Relaxed surfaces of Ba3Sn2 (P4/mbm)

Miller indices refer to the conventional cell with roughly a = 9.0 Å, c = 5.2 Å. A slab's termination, or an adsorbate's site, needn't be the most stable one. Unless it was free, the lattice is the bulk crystal's, which may come from another functional.

A (110) slab (12 Ba and 8 Sn atoms, net moment 0.9 μB), relaxed in r2SCAN+rVV10:
20
Lattice="5.2244 0 0 0 12.7182 0 0 0 28.5182" pbc="T T F"
Ba 0 12.476 7.948
Ba 2.612 3.298 9.116
Sn 0 9.698 9.825
Ba 2.612 7.381 10.747
Sn 0 1.677 10.926
Sn 0 4.702 11.018
Ba 2.612 11.747 11.181
Sn 0 9.471 12.639
Ba 2.612 3.162 13.138
Ba 0 6.334 14.228
Ba 0 12.693 14.29
Ba 2.612 9.521 15.38
Sn 0 3.112 15.879
Ba 2.612 5.388 17.338
Sn 0 11.061 17.5
Sn 0 8.036 17.593
Ba 2.612 1.022 17.771
Sn 0 3.339 18.693
Ba 2.612 9.657 19.402
Ba 0 6.117 20.571

A (110) slab (12 Ba and 8 Sn atoms, net moment 1.5 μB), relaxed in r2SCAN+rVV10 with the first 6 atoms held:
20
Lattice="5.2244 0 0 0 12.7182 0 0 0 27.4701" pbc="T T F"
Sn 0 3.18 12.547
Ba 2.612 9.539 13.211
Ba 0 0 14.259
Ba 0 6.359 14.259
Ba 2.612 3.18 15.307
Sn 0 9.539 15.971
Ba 0 0.255 7.922
Ba 0 6.104 7.922
Ba 2.612 9.539 9.119
Sn 0 3.18 9.655
Sn 0 8.024 10.964
Sn 0 11.053 10.964
Ba 2.612 1.049 11.065
Ba 2.612 5.31 11.065
Sn 0 1.682 17.467
Sn 0 4.677 17.467
Ba 2.612 7.299 17.736
Ba 2.612 11.779 17.736
Sn 0 9.539 18.755
Ba 2.612 3.18 19.28

A (100) slab (12 Ba and 8 Sn atoms, net moment 1.1 μB), relaxed in r2SCAN+rVV10:
20
Lattice="5.2244 0 0 0 8.9931 0 0 0 32.304" pbc="T T F"
Ba 2.612 5.465 7.937
Sn 0 3.411 8.664
Ba 0 0.096 9.399
Sn 0 5.718 10.411
Ba 2.612 3.017 11.089
Ba 2.612 7.543 12.426
Sn 0 1.067 12.835
Ba 0 4.582 13.902
Sn 0 8.021 14.98
Ba 2.612 1.558 15.411
Ba 2.612 6.055 16.893
Sn 0 3.524 17.324
Ba 0 0.085 18.402
Sn 0 5.564 19.469
Ba 2.612 3.046 19.878
Ba 2.612 7.514 21.215
Sn 0 1.222 21.893
Ba 0 4.592 22.905
Sn 0 7.907 23.64
Ba 2.612 0.969 24.367

A (301) slab (24 Ba and 16 Sn atoms, net moment 4.6 μB), relaxed in r2SCAN+rVV10:
40
Lattice="8.9931 0 0 0 18.0701 0 0 0 26.7005" pbc="T T F"
Sn 5.68 13.78 8.258
Ba 0.057 13.694 8.717
Ba 3.65 16.54 8.851
Ba 6.113 10.445 8.968
Sn 7.79 7.237 9.439
Sn 3.381 12.904 9.652
Ba 4.367 6.635 10.009
Ba 1.343 9.776 10.249
Ba 7.356 3.784 10.303
Sn 5.587 0.686 10.64
Sn 0.992 6.186 10.965
Ba 8.911 17.867 11.355
Ba 3.007 3.042 11.618
Ba 5.993 15.095 11.582
Sn 7.936 11.921 11.661
Sn 3.421 17.597 12.284
Ba 1.542 14.312 12.619
Ba 4.447 11.306 12.653
Ba 7.405 8.372 12.82
Sn 5.468 5.162 13.029
Sn 0.972 10.782 13.672
Ba 2.909 7.571 13.881
Ba 8.944 4.638 14.048
Ba 6.039 1.631 14.081
Sn 7.917 16.417 14.416
Sn 3.439 4.023 15.04
Ba 1.496 0.849 15.119
Ba 7.503 12.902 15.082
Ba 4.415 16.147 15.345
Sn 5.489 9.758 15.736
Sn 1.09 15.258 16.061
Ba 2.859 12.159 16.398
Ba 5.84 6.168 16.452
Ba 8.863 9.309 16.691
Sn 7.878 3.04 17.048
Sn 3.293 8.706 17.262
Ba 1.616 5.499 17.732
Ba 8.146 17.474 17.85
Ba 4.553 2.249 17.984
Sn 1.184 2.163 18.442

A (210) slab (36 Ba and 24 Sn atoms, net moment 3.3 μB), relaxed in r2SCAN+rVV10:
60
Lattice="5.2244 0 0 0 40.2184 0 0 0 27.8878" pbc="T T F"
Ba 2.612 20.658 8.055
Ba 0 24.445 8.085
Ba 2.612 0.482 8.231
Ba 2.612 16.188 8.475
Ba 2.612 36.212 8.623
Sn 0 13.818 9.432
Sn 0 18.686 9.386
Sn 0 38.721 9.494
Sn 0 33.853 9.568
Ba 0 10.258 9.758
Ba 0 30.25 9.817
Sn 0 21.624 10.263
Sn 0 1.424 10.37
Sn 0 6.761 10.681
Sn 0 26.677 10.668
Ba 2.612 4.118 10.847
Ba 2.612 24.147 11.304
Ba 2.612 12.814 11.932
Ba 0 16.121 11.937
Ba 2.612 19.492 11.884
Ba 2.612 32.829 11.99
Ba 0 36.197 12.05
Ba 2.612 39.559 11.998
Ba 2.612 8.207 12.616
Ba 2.612 28.185 12.6
Sn 0 5.505 13.222
Sn 0 10.732 13.317
Sn 0 25.651 13.407
Sn 0 30.738 13.377
Ba 0 2.011 13.944
Ba 0 22.12 13.944
Sn 0 13.502 14.511
Sn 0 18.589 14.481
Sn 0 33.508 14.57
Sn 0 38.735 14.666
Ba 2.612 16.056 15.288
Ba 2.612 36.033 15.272
Ba 0 8.043 15.838
Ba 2.612 4.681 15.89
Ba 2.612 11.411 15.898
Ba 2.612 24.748 16.003
Ba 0 28.119 15.951
Ba 2.612 31.426 15.956
Ba 2.612 20.094 16.584
Ba 2.612 40.122 17.041
Sn 0 17.564 17.22
Sn 0 37.48 17.207
Sn 0 2.598 17.518
Sn 0 22.616 17.625
Ba 0 13.99 18.07
Ba 0 33.982 18.13
Sn 0 10.387 18.32
Sn 0 5.519 18.394
Sn 0 25.554 18.502
Sn 0 30.422 18.456
Ba 2.612 8.028 19.265
Ba 2.612 28.052 19.413
Ba 2.612 3.54 19.657
Ba 0 19.795 19.803
Ba 2.612 23.582 19.833
